Relaxed structures: amorphous Ga63Zn32Mg5 oxide

A learned potential made each cell by melting and quenching, and DFT then relaxed it at 0 K.

A cell of the glass, with its volume free (Ga28Mg2O58Zn14), relaxed in r2SCAN+rVV10:
102
Lattice="10.7111 0 0 0 10.7111 0 0 0 10.7111" pbc="T T T"
Ga 7.81 9.881 0.139
O 2.001 3.392 0.225
Ga 6.767 4.468 0.218
Ga 9.051 6.472 0.225
Ga 3.371 0.355 0.264
O 4.615 1.69 0.251
O 10.105 4.695 0.328
Ga 6.43 1.574 0.414
O 10.328 1.419 0.795
Zn 3.834 3.392 0.816
O 7.908 8.21 0.945
Ga 6.165 7.45 1.365
O 7.507 0.475 1.466
Zn 1.241 2.153 1.568
O 6.455 3.157 1.647
O 6.989 5.782 1.801
Ga 2.761 6.681 1.771
O 9.717 6.704 1.937
O 10.506 9.362 1.939
O 2.653 0.697 1.965
Zn 0.043 5.044 2.112
Zn 9.517 0.446 2.343
O 4.547 6.627 2.379
O 2.688 8.408 2.459
O 5.805 8.886 2.571
Ga 9.059 8.296 2.667
Zn 5.47 4.934 2.822
O 1.786 5.548 2.802
O 3.952 3.69 2.901
Zn 7.497 2.629 3.166
Ga 1.073 8.985 3.156
O 1.212 2.839 3.389
O 9.17 1.952 3.516
Zn 8.129 5.661 3.503
Ga 4.293 8.262 3.531
O 8.544 9.874 3.524
Ga 6.746 10.136 3.594
Ga 2.833 0.502 3.822
Zn 4.869 2.339 3.891
Ga 2.425 4.195 3.907
O 9.873 4.8 3.899
O 6.353 1.227 4.185
O 6.779 4.278 4.213
Ga 10.312 3.06 4.314
O 8.584 7.355 4.319
O 1.21 10.503 4.293
O 4.099 9.982 4.351
O 0.843 7.968 4.698
O 3.34 1.891 5.003
Zn 10.379 6.497 4.981
O 4.608 7.603 5.235
O 6.684 9.628 5.445
O 1.78 4.424 5.628
Ga 6.153 4.286 5.95
O 4.392 4.871 5.884
Mg 8.327 8.582 5.935
Ga 1.087 9.465 5.934
Zn 1.744 2.195 6.13
O 10.507 2.714 6.131
Ga 6.687 0.673 6.155
Ga 4.541 9.321 6.168
O 6.126 2.635 6.741
O 9.792 5.888 6.685
O 10.082 9.404 6.719
Ga 5.018 6.619 6.782
O 2.711 9.09 6.866
O 1.337 0.511 7.009
O 6.691 5.702 6.993
O 5.074 0.197 7.064
O 8.19 1.042 7.109
Zn 4.318 1.871 7.083
Ga 2.87 4.681 7.117
Zn 10.07 0.83 7.159
Ga 10.4 4.257 7.212
O 5.29 8.281 7.629
O 2.956 2.886 7.798
O 8.239 7.892 7.839
Ga 8.296 6.029 8.027
Zn 7.646 2.61 8.075
O 3.728 6.027 8.094
O 8.889 4.103 8.291
O 1.184 4.509 8.354
Ga 2.259 10.117 8.393
Ga 9.823 8.648 8.552
O 10.587 1.979 8.923
Ga 1.653 2.729 9.22
Ga 5.288 9.083 9.249
O 0.747 9.463 9.206
O 10.137 7.007 9.521
O 3.602 9.709 9.713
O 9.148 10.121 9.664
O 2.026 0.922 9.79
Zn 0.845 5.694 9.911
O 7.633 5.792 9.92
Ga 4.146 6.193 9.875
Ga 0.058 0.341 10.024
O 7.422 2.767 10.038
O 6.305 10.411 9.963
Mg 9.456 3.069 10.157
O 5.273 7.577 10.432
O 4.941 4.696 10.598
O 2.497 6.391 10.708

A cell of the glass, with its volume free (Ga28Mg2O58Zn14), relaxed in r2SCAN+rVV10:
102
Lattice="10.7937 0 0 0 10.7937 0 0 0 10.7937" pbc="T T T"
O 1.299 10.651 0.211
Ga 5.598 5.319 0.285
O 1.38 5.357 0.306
O 0.133 7.716 0.315
O 7.903 7.788 0.31
Ga 9.401 8.841 0.256
O 5.297 9.22 0.326
O 6.995 4.162 0.424
Zn 6.715 2.257 0.819
Ga 3.779 2.798 0.879
O 2.745 8.074 1.239
Zn 8.711 4.431 1.264
Ga 9.613 1.281 1.544
O 9.325 10.143 1.51
O 5.574 6.634 1.601
Ga 1.803 0.754 1.714
O 2.159 2.615 1.667
Zn 1.44 6.836 1.684
Ga 4.468 8.14 1.697
Zn 0.954 4.074 1.816
O 5.141 2.503 2.049
Zn 7.402 7.104 2.12
O 7.953 1.734 2.158
O 10.018 3.368 2.267
O 8.924 6.006 2.333
O 0.25 0.938 2.734
O 3.247 0.26 2.751
O 0.929 5.687 3.146
Mg 9.113 9.411 3.295
Ga 4.526 1.439 3.41
O 7.45 8.497 3.421
O 3.667 5.744 3.507
O 4.459 8.645 3.487
Ga 9.972 6.213 3.778
O 5.978 0.406 3.971
Zn 7.631 1.431 4.021
O 10.31 8.001 3.988
Ga 6.028 9.379 4.069
Zn 9.827 3.526 4.168
Zn 3.039 9.775 4.234
Zn 5.264 5.827 4.314
Ga 0.011 0.634 4.542
Ga 2.222 5.708 4.55
O 8.983 0.057 4.663
O 7.097 5.939 4.718
O 1.2 10.047 4.729
O 4.03 2.085 5.037
O 8.049 2.994 5.263
O 9.895 5.175 5.294
O 10.669 2.217 5.419
Ga 0.525 8.461 5.432
O 1.948 4.396 5.772
O 1.832 7.136 5.787
Ga 7.449 7.349 5.913
O 6.307 8.897 5.854
Ga 7.061 4.399 6.108
O 5.21 4.712 6.18
O 3.566 10.086 6.185
Zn 3.576 3.638 6.329
O 8.83 8.474 6.384
Zn 7.927 10.308 6.431
Ga 4.45 0.996 6.476
Ga 9.295 2.385 6.67
Zn 0.395 4.839 6.807
O 6.221 0.687 6.893
O 4.392 7.447 7.114
O 0.474 9.084 7.145
O 7.189 6.03 7.283
Ga 5.129 9.148 7.374
O 8.728 0.941 7.646
Ga 2.569 6.876 7.6
O 3.861 2.266 7.7
Ga 2.242 9.839 7.66
O 10.075 3.59 7.845
Ga 5.29 5.933 7.776
O 7.337 3.472 7.863
Ga 9.723 8.409 7.999
O 3.559 5.305 8.214
O 1.439 0.582 8.276
Ga 7.051 1.652 8.271
O 1.147 5.797 8.475
O 6.597 9.101 8.529
O 4.133 10.348 8.527
Zn 8.355 5.063 8.691
O 9.457 6.758 8.708
O 2.364 8.332 8.77
Ga 2.725 1.667 8.993
O 9.615 9.579 9.384
O 1.661 3.131 9.513
Mg 10.775 0.279 9.561
Ga 10.578 3.216 9.611
O 5.792 6.408 9.581
Ga 2.507 4.81 9.663
O 6.478 1.181 9.968
Ga 10.763 6.227 9.951
Ga 6.479 8.114 10.025
Ga 5.042 10.771 10.074
O 9.651 4.686 10.272
O 3.74 1.304 10.538
O 9.966 1.763 10.535
Zn 1.855 8.882 10.549
O 4.022 4.376 10.786

A cell of the glass, with its volume free (Ga26Mg2O55Zn14), relaxed in r2SCAN+rVV10:
97
Lattice="10.5986 0 0 0 10.5986 0 0 0 10.5986" pbc="T T T"
O 9.787 3.136 0.136
Ga 7.217 4.551 0.19
O 2.472 3.304 0.394
Zn 0.676 4.372 0.355
Ga 3.998 4.564 0.515
O 5.677 5.535 0.623
O 7.449 9.506 0.579
Ga 3.425 1.554 0.812
Zn 2.627 7.957 0.874
Zn 0.524 10.475 0.861
O 5.01 0.475 0.952
Ga 6.201 1.891 1.042
O 4.627 8.137 1.245
Ga 5.781 9.524 1.482
O 4.725 2.922 1.625
O 1.916 1.015 1.697
Ga 9.033 2.72 1.774
O 8.539 7.302 1.835
O 8.009 4.291 1.86
O 7.632 1.551 2.098
Ga 8.382 9.129 2.222
O 0.79 4.467 2.253
O 3.719 5.109 2.399
Zn 5.063 6.559 2.393
O 1.718 7.325 2.4
O 10.065 9.794 2.453
Ga 1.372 2.629 2.57
O 10.266 2.054 2.908
Zn 8.393 5.786 2.928
Ga 2.017 5.627 3.018
O 6.763 9.565 3.045
Zn 0.569 8.449 3.431
Ga 4.368 3.383 3.581
O 2.62 2.912 3.868
Zn 7.303 1.655 4.047
O 5.21 7.247 4.119
Mg 10.36 0.551 4.202
O 5.366 1.846 4.195
O 7.784 6.035 4.679
Zn 6.427 8.618 4.724
O 1.043 9.791 4.705
O 2.215 5.407 4.842
O 0.017 7.074 4.794
O 8.015 3.325 4.932
O 5.039 4.502 5.063
O 8.693 0.942 5.194
O 8.332 8.795 5.208
Ga 6.878 4.61 5.444
O 0.468 1.962 5.522
Zn 1.577 3.661 5.536
Ga 8.961 7.16 5.571
Ga 4.529 6.742 5.742
O 3.012 7.922 5.726
Ga 4.978 1.063 5.849
Ga 1.526 6.794 5.803
Ga 2.378 9.621 5.884
Ga 9.405 2.677 6.039
O 3.251 0.592 6.086
O 5.87 10.041 6.119
O 10.394 4.326 6.442
Zn 8 10.309 6.389
O 6.077 7.383 6.734
Zn 1.623 1.357 6.912
O 5.423 2.307 7.145
O 2.754 3.231 7.1
Ga 4.518 3.979 7.13
O 3.814 5.771 7.169
O 6.543 4.652 7.33
O 8.923 6.581 7.327
O 1.164 6.824 7.651
O 1.685 9.82 7.672
O 8.786 2.306 7.825
Ga 5.949 8.973 7.803
Ga 10.312 5.431 7.875
Ga 7.197 6.268 8.032
Zn 6.95 2.68 8.208
O 7.444 10.089 8.207
Ga 2.634 5.734 8.623
O 0.995 1.934 8.66
Mg 0.71 8.5 8.77
O 4.401 8.979 8.815
Ga 2.559 2.857 9.011
Ga 2.977 10.111 9.036
O 3.961 4.178 9.153
O 0.98 4.865 9.158
O 6.69 7.586 9.246
Ga 9.897 2.017 9.274
O 3.439 1.227 9.541
O 8.248 5.417 9.54
O 9.616 8.3 9.592
Ga 8.487 9.751 9.662
Zn 4.968 7.313 10.037
O 9.705 0.427 10.185
O 6.771 2.846 10.164
O 3.18 6.408 10.275
O 1.816 9.291 10.328
Zn 8.413 7.132 10.512

A cell of the glass, with its volume free (Ga28Mg2O58Zn14), relaxed in r2SCAN+rVV10:
102
Lattice="10.7217 0 0 0 10.7217 0 0 0 10.7217" pbc="T T T"
Ga 3.641 9.923 0.027
O 8.519 7.162 0.066
Ga 3.874 2.538 0.159
Ga 10.478 2.532 0.204
O 2.86 0.833 0.494
Ga 7.044 6.092 0.475
Ga 7.13 3.234 0.562
O 3.378 4.315 0.583
O 0.51 8.256 0.613
O 8.829 2.481 0.958
Zn 10.644 10.08 0.981
O 8.662 10.171 0.962
Ga 10.042 6.927 1.124
O 3.457 8.471 1.125
O 0.168 5.294 1.221
O 0.882 2.656 1.727
O 6.806 4.712 1.676
O 6.494 7.56 1.676
Ga 8.369 0.978 1.986
O 6.711 1.733 2.004
O 3.929 2.304 2.141
Ga 4.776 7.71 2.126
Ga 2.238 1.359 2.228
Zn 1.768 8.518 2.177
Zn 7.96 8.705 2.165
O 1.198 10.455 2.438
Zn 3.622 4.264 2.606
Ga 0.517 4.238 2.703
O 9.331 7.397 2.753
O 4.328 6.062 2.947
Ga 5.425 1.967 3.253
O 9.541 0.738 3.408
Zn 6.269 5.278 3.406
O 1.775 7.499 3.721
O 7.373 9.888 3.667
O 2.025 4.244 3.79
O 4.479 8.473 3.808
O 9.749 4.466 3.874
O 5.302 3.653 3.962
O 2.283 1.367 4.113
Ga 0.611 0.438 4.192
Ga 9.268 6.322 4.261
Ga 3.471 6.904 4.424
O 5.251 0.622 4.51
Ga 5.755 9.525 4.534
O 7.481 6.074 4.653
Ga 8.427 0.227 4.803
O 0.161 2.13 5.182
Ga 1.938 2.936 5.16
Ga 9.342 3.151 5.156
O 0.339 9.701 5.247
O 7.848 1.994 5.256
Ga 0.979 7.809 5.469
O 10.107 6.96 5.692
Zn 5.381 3.988 5.824
O 5.067 5.961 5.853
O 2.528 6.771 5.961
O 6.387 8.622 6.009
Ga 4.517 0.944 6.208
O 3.785 2.657 6.194
Ga 6.717 6.801 6.187
O 3.45 10.256 6.32
O 8.819 10.471 6.519
O 1.561 3.749 6.85
O 9.15 3.427 7.021
Ga 10.597 9.96 7.106
Ga 7.564 2.15 7.235
O 6.02 0.787 7.304
O 6.418 3.578 7.318
Zn 3.733 6.346 7.319
O 1.253 8.554 7.31
Zn 7.128 9.842 7.295
Zn 0.117 2.614 7.589
Ga 2.996 9.141 7.621
O 0.745 0.803 7.709
Ga 3.081 3.391 7.795
O 7.529 6.341 7.813
O 4.254 7.962 8.191
O 4.108 4.78 8.455
Mg 9.041 4.77 8.507
Mg 6.168 4.905 8.678
O 9.942 9.147 8.76
O 7.988 1.366 8.927
O 10.18 6.352 8.9
Ga 8.738 7.572 8.875
O 7.41 8.925 8.944
O 2.9 2.219 9.184
Zn 0.861 7.915 9.222
Ga 1.658 0.776 9.33
O 2.433 9.798 9.331
Zn 6.096 0.936 9.373
O 10.661 3.564 9.43
Zn 5.669 8.303 9.426
Zn 8.758 10.463 9.637
O 2.163 6.453 9.664
O 7.629 4.563 9.959
Zn 0.764 5.214 9.963
Ga 3.721 5.687 10.135
O 5.467 6.382 10.131
O 5.337 10.109 10.214
O 5.62 2.598 10.292
O 0.127 0.794 10.399

A cell of the glass, with its volume free (Ga26Mg3O55Zn13), relaxed in r2SCAN+rVV10:
97
Lattice="10.5569 0 0 0 10.5569 0 0 0 10.5569" pbc="T T T"
O 7.512 8.908 0.132
O 3.081 2.109 0.304
Ga 3.274 0.302 0.387
O 0.261 6.129 0.374
O 8.853 3.651 0.468
Ga 6.93 7.271 0.624
O 10.331 8.914 0.715
O 0.326 1.012 0.809
Zn 5.992 4.534 0.821
O 7.043 1.184 0.952
O 5.301 6.493 0.979
O 1.09 3.914 1.17
Ga 2.973 3.671 1.672
O 4.75 3.356 1.923
Zn 0.875 10.001 1.922
Ga 0.499 2.378 1.987
O 2.809 10.032 1.989
O 7.999 7.046 2.103
Ga 0.825 5.739 2.178
Ga 9.4 8.212 2.194
Zn 8.236 0.84 2.325
Ga 8.777 3.915 2.275
O 7.06 4.375 2.557
O 2.596 5.343 2.722
O 9.457 2.262 2.898
O 0.378 7.47 2.925
O 5.585 9.014 2.925
O 2.101 2.442 2.996
Ga 5.916 3.071 3.229
O 10.059 4.883 3.231
Ga 3.761 9.042 3.223
O 8.888 9.77 3.163
Zn 6.597 7.43 3.439
O 6.872 1.561 3.823
O 0.938 10.533 3.926
Ga 2.369 1.135 4.179
Ga 3.502 6.006 4.216
O 5.31 6.253 4.206
O 2.863 7.789 4.204
Zn 6.112 10.361 4.177
O 3.901 10.528 4.482
Ga 9.788 10.5 4.671
Zn 0.943 7.853 4.772
O 5.475 3.715 4.867
O 7.726 6.861 5.015
Ga 9.912 4.802 5.082
Ga 6.579 5.282 5.208
O 8.142 4.102 5.296
Ga 7.745 2.249 5.426
O 9.192 1.244 5.73
O 3.116 5.147 5.793
O 0.152 6.346 5.768
O 9.919 8.954 5.752
O 7.013 9.779 5.785
O 2.77 1.689 5.976
Ga 8.158 8.296 6.043
Zn 4.544 2.677 6.127
O 0.274 3.572 6.111
Ga 3.352 10.401 6.314
O 6.299 1.903 6.627
Mg 2.05 3.465 6.914
O 2.24 9.107 6.899
O 6.142 5.299 7.079
Ga 6.412 0.147 7.309
Zn 0.457 9.447 7.433
Ga 3.838 5.441 7.468
O 4.669 10.155 7.526
Ga 0.465 6.241 7.573
Ga 9.931 3.259 7.704
O 3.932 3.551 7.773
O 7.68 8.069 7.825
Zn 6.645 3.586 7.918
O 8.327 2.721 8.2
O 2.004 5.375 8.163
O 9.812 5.055 8.287
Ga 6.58 6.663 8.273
O 0.133 7.795 8.522
O 10.033 0.039 8.582
O 4.645 6.801 8.587
O 0.91 2.687 8.692
Mg 3.466 9.067 8.782
O 7.182 0.328 8.939
Zn 8.66 9.386 9.146
Ga 0.729 0.998 9.542
O 2.166 10.41 9.508
Zn 4.195 3.042 9.644
O 6.075 3.409 9.777
Zn 1.407 4.387 9.826
O 7.387 6.078 9.831
Mg 7.742 2.294 10.027
Zn 9.169 5.274 10.076
Ga 0.811 7.772 10.245
O 2.646 7.804 10.199
O 4.671 9.824 10.347
Ga 3.866 6.476 10.382
O 3.322 4.732 10.523
Ga 6.367 10.355 10.546

A cell of the glass, with its volume free (Ga28Mg2O58Zn14), relaxed in r2SCAN+rVV10:
102
Lattice="10.7525 0 0 0 10.7525 0 0 0 10.7525" pbc="T T T"
O 8.729 6.396 0.042
Ga 4.557 7.269 0.094
Ga 1.867 7.684 0.376
Zn 4.981 1.164 0.708
Zn 9.363 8.076 0.747
Zn 1.972 1.881 0.778
O 0.825 0.312 0.854
Ga 1.306 4.706 0.907
O 5.398 5.603 0.966
O 5.97 8.099 0.998
O 5.838 2.927 1.06
Ga 6.639 9.78 1.286
O 0.469 8.328 1.363
O 3.228 7.047 1.512
Zn 8.997 5.388 1.616
Zn 4.388 3.988 1.662
O 3.541 1.7 1.992
O 8.691 1.291 2.075
O 0.701 2.914 2.133
O 0.133 5.638 2.075
O 8.283 9.106 2.119
O 2.693 4.44 2.178
Ga 1.001 9.858 2.208
Ga 6.115 6.715 2.261
O 5.963 0.26 2.524
Zn 6.957 2.241 2.456
O 8.46 3.84 2.659
Ga 9.809 2.598 2.77
O 7.815 6.439 2.841
O 2.704 9.621 2.912
Ga 8.818 10.589 3.123
Ga 3.308 7.836 3.163
Ga 3.538 0.526 3.379
Ga 1.996 3.328 3.547
O 5.101 7.625 3.613
O 10.597 10.253 3.596
Ga 0.592 6.033 3.836
Zn 8.457 7.977 3.827
O 2.033 1.489 4.152
Zn 7.915 4.907 4.196
O 2.175 6.908 4.249
O 5.985 5.188 4.31
O 6.289 2.383 4.357
O 9.95 2.063 4.589
O 10.045 7.165 4.591
O 7.779 10.298 4.584
O 0.785 4.341 4.686
Ga 6.176 0.575 4.821
Ga 0.509 0.748 4.837
O 4.385 0.117 4.928
O 3.407 3.678 4.889
Ga 5.236 3.691 5.137
Ga 5.799 6.846 5.183
O 7.376 7.772 5.484
O 8.96 4.942 5.799
Ga 9.987 3.42 5.935
Zn 2.505 6.967 6.176
Ga 9.63 6.63 6.359
Ga 7.567 9.452 6.387
Mg 3.141 0.058 6.517
O 0.86 0.163 6.478
Ga 2.397 3.49 6.475
O 4.628 6.697 6.531
O 6.602 0.304 6.656
O 2.743 8.798 6.764
O 5.687 4.034 6.912
O 8.684 2.436 7.001
O 0.683 3.012 7.057
O 0.564 7.05 7.077
O 9.305 9.583 7.126
O 3.271 2.028 7.224
Mg 0.785 9.073 7.228
Zn 9.672 0.739 7.339
O 2.671 5.135 7.352
Ga 7.105 3.031 7.747
Zn 4.517 8.329 7.77
O 8.628 6.877 7.9
Ga 4.502 5.316 7.97
O 6.644 8.975 8.093
O 4.243 10.307 8.178
Zn 1.141 5.813 8.483
Ga 6.053 10.726 8.562
O 5.996 1.867 8.711
O 10.289 4.688 8.737
Zn 8.458 8.594 8.749
Ga 4.16 2.333 8.788
Ga 0.226 3.003 8.933
O 7.466 4.261 9.119
O 4.672 6.826 9.084
O 1.166 9.785 9.07
O 10.148 1.392 9.154
Ga 8.747 5.559 9.16
O 4.382 4.059 9.394
Ga 2.916 10.242 9.477
O 3.363 1.209 10.1
Ga 10.609 10.628 10.088
O 9.172 9.513 10.224
O 1.376 3.337 10.344
O 1.487 6.099 10.343
Zn 6.104 4.251 10.411
O 3.256 8.751 10.475
O 6.133 10.65 10.498
